Relaxed structures from a DFT study of SiHMe3 adsorbed on amorphous InGaZnO4 with 6.9 OH per nm²

They can include metastable forms and reference structures, such as a clean host or a free molecule. Learned potentials proposed many of the starting structures, and made any amorphous part.

A slab (C3Ga12H24In12O55SiZn12), relaxed in r2SCAN+rVV10 with the first 49 atoms held:
119
Lattice="10.829 0 0 0.3179 10.7511 0 0 0 33" pbc="T T F"
H 6.159 1.301 5.038
H 9.985 6.903 5
O 6.706 1.677 5.732
H 1.831 8.44 5.737
O 10.09 6.826 5.95
H 6.772 5.285 6.134
O 8.868 9.608 6.05
O 2.513 8.651 6.381
H 3.297 10.146 6.561
Zn 3.717 7.121 6.902
Zn 6.086 3.032 7.03
O 6.423 4.947 6.963
O 2.601 5.678 7.016
In 7.698 0.346 7.124
Zn 0.766 6.134 7.088
Ga 9.493 8.29 7.071
O 3.888 10.652 7.162
O 5.386 7.717 7.442
O 4.489 2.702 8.114
O 0.259 7.92 8.051
O 1.716 3.176 8.243
Zn 1.709 9.127 8.236
Ga 4.83 9.322 8.173
O 7.258 2.042 8.269
In 2.622 1.39 8.402
H 9.552 5.044 8.396
O 10.501 5.272 8.447
O 8.415 7.617 8.45
O 6.345 10.305 8.376
In 3.377 4.463 8.578
In 6.727 6.307 8.645
O 9.246 10.389 8.787
O 0.994 0.127 8.881
O 3.435 8.629 9.243
In 5.629 1.426 9.6
O 8.09 4.944 9.619
O 4.987 5.459 9.582
Ga 10.218 0.599 9.681
O 9.913 2.411 9.734
Zn 8.079 2.971 9.749
In 10.23 7.105 9.838
In 7.68 9.351 9.783
In 0.573 3.853 9.89
O 3.678 0.929 10.12
O 2.184 5.177 10.183
Zn 4.381 7.154 10.381
O 6.287 7.765 10.385
O 6.467 2.804 10.964
Zn 2.419 8.977 10.968
O 0.56 8.505 10.885
O 6.582 0.073 10.972
O 1.539 2.358 11.114
O 10.403 5.543 11.211
Zn 5.679 4.575 11.288
Ga 8.683 4.985 11.433
O 9.962 0.339 11.524
O 8.759 8.318 11.471
Ga 2.891 1.188 11.864
O 3.3 7.32 11.901
Ga 7.099 7.543 12.073
Ga 10.281 9.335 12.097
O 8.912 3.306 12.185
O 7.188 5.718 12.216
In 2.308 5.432 12.278
O 3.051 10.106 12.321
In 10.752 2.178 12.441
In 6.535 1.256 12.6
O 4.267 4.616 12.654
O 4.445 1.654 12.883
O 6.006 8.451 13.208
Zn 4.096 8.614 13.155
O 1.621 1.325 13.449
O 0.97 4.067 13.518
Ga 4.738 3.249 13.753
O 1.362 6.58 13.854
O 10.788 9.596 13.85
O 6.606 2.952 13.99
Ga 8.405 3.375 13.989
O 7.409 0.026 14.07
Zn 1.888 10.287 14.203
H 1.88 7.278 14.309
O 9.721 2.108 14.423
O 9.131 4.955 14.528
Ga 6.939 9.204 14.621
Zn 9.213 0.3 14.718
O 8.296 7.97 14.745
O 2.929 8.7 14.746
Ga 0.224 5.358 14.754
In 1.516 2.562 15.082
O 3.626 3.195 15.265
Zn 10.24 8.449 15.333
H 3.478 8.841 15.53
Ga 8.5 6.345 15.593
H 3.69 3.962 15.844
O 1.439 0.687 16.017
O 10.326 6.67 15.969
O 5.732 9.298 15.975
H 6.59 1.536 16.226
O 0.968 4.267 16.189
O 10.027 10.123 16.372
H 5.737 10.156 16.41
H 0.644 0.437 16.512
O 7.209 5.766 16.695
H 9.548 2.458 16.838
H 6.143 3.05 16.994
H 0.406 4.228 16.971
H 6.635 6.492 16.958
H 9.428 10.147 17.125
C 6.345 1.993 17.189
H 5.421 1.54 17.562
C 9.23 2.801 17.827
H 8.962 3.861 17.754
Si 7.735 1.845 18.423
H 10.069 2.693 18.52
H 8.114 0.397 18.551
H 6.924 3.516 20.04
C 7.206 2.462 20.103
H 6.346 1.907 20.481
H 8.01 2.374 20.835

A slab (C3Ga12H24In12O55SiZn12), relaxed in r2SCAN+rVV10 with the first 49 atoms held:
119
Lattice="10.829 0 0 0.3179 10.7511 0 0 0 33" pbc="T T F"
H 6.159 1.301 5.038
H 9.985 6.903 5
O 6.706 1.677 5.732
H 1.831 8.44 5.737
O 10.09 6.826 5.95
H 6.772 5.285 6.134
O 8.868 9.608 6.05
O 2.513 8.651 6.381
H 3.297 10.146 6.561
Zn 3.717 7.121 6.902
Zn 6.086 3.032 7.03
O 6.423 4.947 6.963
O 2.601 5.678 7.016
In 7.698 0.346 7.124
Zn 0.766 6.134 7.088
Ga 9.493 8.29 7.071
O 3.888 10.652 7.162
O 5.386 7.717 7.442
O 4.489 2.702 8.114
O 0.259 7.92 8.051
O 1.716 3.176 8.243
Zn 1.709 9.127 8.236
Ga 4.83 9.322 8.173
O 7.258 2.042 8.269
In 2.622 1.39 8.402
H 9.552 5.044 8.396
O 10.501 5.272 8.447
O 8.415 7.617 8.45
O 6.345 10.305 8.376
In 3.377 4.463 8.578
In 6.727 6.307 8.645
O 9.246 10.389 8.787
O 0.994 0.127 8.881
O 3.435 8.629 9.243
In 5.629 1.426 9.6
O 8.09 4.944 9.619
O 4.987 5.459 9.582
Ga 10.218 0.599 9.681
O 9.913 2.411 9.734
Zn 8.079 2.971 9.749
In 10.23 7.105 9.838
In 7.68 9.351 9.783
In 0.573 3.853 9.89
O 3.678 0.929 10.12
O 2.184 5.177 10.183
Zn 4.381 7.154 10.381
O 6.287 7.765 10.385
O 6.467 2.804 10.964
Zn 2.419 8.977 10.968
O 0.561 8.505 10.884
O 6.588 0.075 10.972
O 1.534 2.355 11.116
O 10.404 5.543 11.212
Zn 5.674 4.573 11.285
Ga 8.681 4.988 11.433
O 9.96 0.338 11.524
O 8.759 8.318 11.471
Ga 2.89 1.189 11.863
O 3.3 7.321 11.902
Ga 7.099 7.543 12.075
Ga 10.283 9.333 12.096
O 8.912 3.307 12.182
O 7.182 5.718 12.214
In 2.3 5.44 12.28
O 3.045 10.108 12.323
In 10.751 2.174 12.446
In 6.539 1.253 12.6
O 4.252 4.607 12.644
O 4.453 1.653 12.86
O 6.002 8.459 13.204
Zn 4.091 8.614 13.158
O 1.62 1.331 13.456
O 0.996 4.072 13.53
Ga 4.734 3.251 13.742
O 1.328 6.598 13.841
O 10.791 9.604 13.848
O 6.601 2.947 14.001
Ga 8.401 3.379 13.983
O 7.396 0.035 14.092
Zn 1.894 10.296 14.206
H 1.862 7.276 14.306
O 9.709 2.105 14.416
O 9.129 4.962 14.511
Ga 6.94 9.2 14.619
Zn 9.212 0.297 14.718
O 8.301 7.968 14.718
O 2.924 8.703 14.747
Ga 0.218 5.356 14.759
In 1.541 2.58 15.087
O 3.642 3.206 15.265
Zn 10.249 8.444 15.319
H 3.468 8.83 15.537
Ga 8.496 6.349 15.58
O 1.482 0.703 16.034
H 4.112 2.886 16.045
O 10.317 6.672 15.97
O 5.741 9.255 15.985
H 6.227 1.767 16.221
O 0.873 4.228 16.201
O 10.035 10.117 16.369
H 0.687 0.457 16.529
H 5.819 10.052 16.516
O 7.214 5.766 16.691
H 9.303 2.468 16.759
H 0.266 4.16 16.945
H 6.58 6.466 16.88
H 9.415 10.127 17.105
C 6.041 2.136 17.234
H 5.891 3.22 17.172
H 5.136 1.664 17.632
H 8.749 3.836 17.748
C 8.998 2.77 17.766
H 7.808 0.344 18.306
Si 7.504 1.814 18.355
H 9.846 2.614 18.44
C 7.089 2.271 20.115
H 6.852 3.336 20.182
H 6.226 1.712 20.481
H 7.926 2.073 20.788

A slab (C3Ga12H24In12O55SiZn12), relaxed in r2SCAN+rVV10 with the first 49 atoms held:
119
Lattice="10.829 0 0 0.3179 10.7511 0 0 0 33" pbc="T T F"
H 6.159 1.301 5.038
H 9.985 6.903 5
O 6.706 1.677 5.732
H 1.831 8.44 5.737
O 10.09 6.826 5.95
H 6.772 5.285 6.134
O 8.868 9.608 6.05
O 2.513 8.651 6.381
H 3.297 10.146 6.561
Zn 3.717 7.121 6.902
Zn 6.086 3.032 7.03
O 6.423 4.947 6.963
O 2.601 5.678 7.016
In 7.698 0.346 7.124
Zn 0.766 6.134 7.088
Ga 9.493 8.29 7.071
O 3.888 10.652 7.162
O 5.386 7.717 7.442
O 4.489 2.702 8.114
O 0.259 7.92 8.051
O 1.716 3.176 8.243
Zn 1.709 9.127 8.236
Ga 4.83 9.322 8.173
O 7.258 2.042 8.269
In 2.622 1.39 8.402
H 9.552 5.044 8.396
O 10.501 5.272 8.447
O 8.415 7.617 8.45
O 6.345 10.305 8.376
In 3.377 4.463 8.578
In 6.727 6.307 8.645
O 9.246 10.389 8.787
O 0.994 0.127 8.881
O 3.435 8.629 9.243
In 5.629 1.426 9.6
O 8.09 4.944 9.619
O 4.987 5.459 9.582
Ga 10.218 0.599 9.681
O 9.913 2.411 9.734
Zn 8.079 2.971 9.749
In 10.23 7.105 9.838
In 7.68 9.351 9.783
In 0.573 3.853 9.89
O 3.678 0.929 10.12
O 2.184 5.177 10.183
Zn 4.381 7.154 10.381
O 6.287 7.765 10.385
O 6.467 2.804 10.964
Zn 2.419 8.977 10.968
O 0.555 8.512 10.886
O 6.586 0.076 10.973
O 1.539 2.357 11.112
O 10.398 5.539 11.207
Zn 5.672 4.569 11.294
Ga 8.678 4.981 11.436
O 9.961 0.345 11.525
O 8.753 8.315 11.484
Ga 2.895 1.19 11.865
O 3.314 7.321 11.906
Ga 7.088 7.536 12.068
Ga 10.272 9.342 12.096
O 8.905 3.307 12.203
O 7.178 5.713 12.212
In 2.323 5.424 12.27
O 3.057 10.107 12.317
In 10.751 2.188 12.443
In 6.551 1.264 12.602
O 4.263 4.591 12.661
O 4.457 1.646 12.878
O 6.02 8.429 13.235
Zn 4.106 8.621 13.161
O 1.618 1.327 13.446
O 0.978 4.061 13.509
Ga 4.732 3.232 13.775
O 1.339 6.595 13.789
O 10.764 9.606 13.852
O 7.433 0.006 14.045
O 6.609 2.948 14.021
Ga 8.409 3.396 14.014
H 1.845 7.302 14.244
Zn 1.868 10.293 14.188
O 9.734 2.134 14.446
O 9.128 5.001 14.511
Ga 6.926 9.222 14.648
Zn 9.211 0.33 14.732
Ga 0.227 5.37 14.71
O 2.885 8.699 14.715
O 8.247 7.991 14.96
In 1.5 2.552 15.092
H 3.733 6.002 15.195
O 3.626 3.101 15.282
Zn 10.232 8.477 15.345
H 3.4 8.828 15.522
Ga 8.565 6.332 15.696
H 4.96 7.13 15.761
H 3.722 3.816 15.925
H 5.287 5.41 15.853
O 10.399 6.694 15.948
O 5.65 9.457 15.928
O 1.421 0.671 16.014
C 4.497 6.159 15.961
O 0.97 4.288 16.145
H 5.538 10.383 16.16
O 10.022 10.15 16.396
H 0.63 0.423 16.515
O 7.527 5.594 16.947
H 0.576 4.383 17.017
H 1.564 7.178 17.125
H 9.377 10.109 17.106
H 6.962 6.237 17.382
Si 3.772 6.166 17.691
H 2.719 8.406 17.68
C 2.366 7.383 17.839
H 3.261 4.785 17.976
H 5.586 7.513 18.701
H 1.931 7.344 18.841
C 5.086 6.574 18.96
H 5.837 5.788 19.055
H 4.634 6.713 19.945
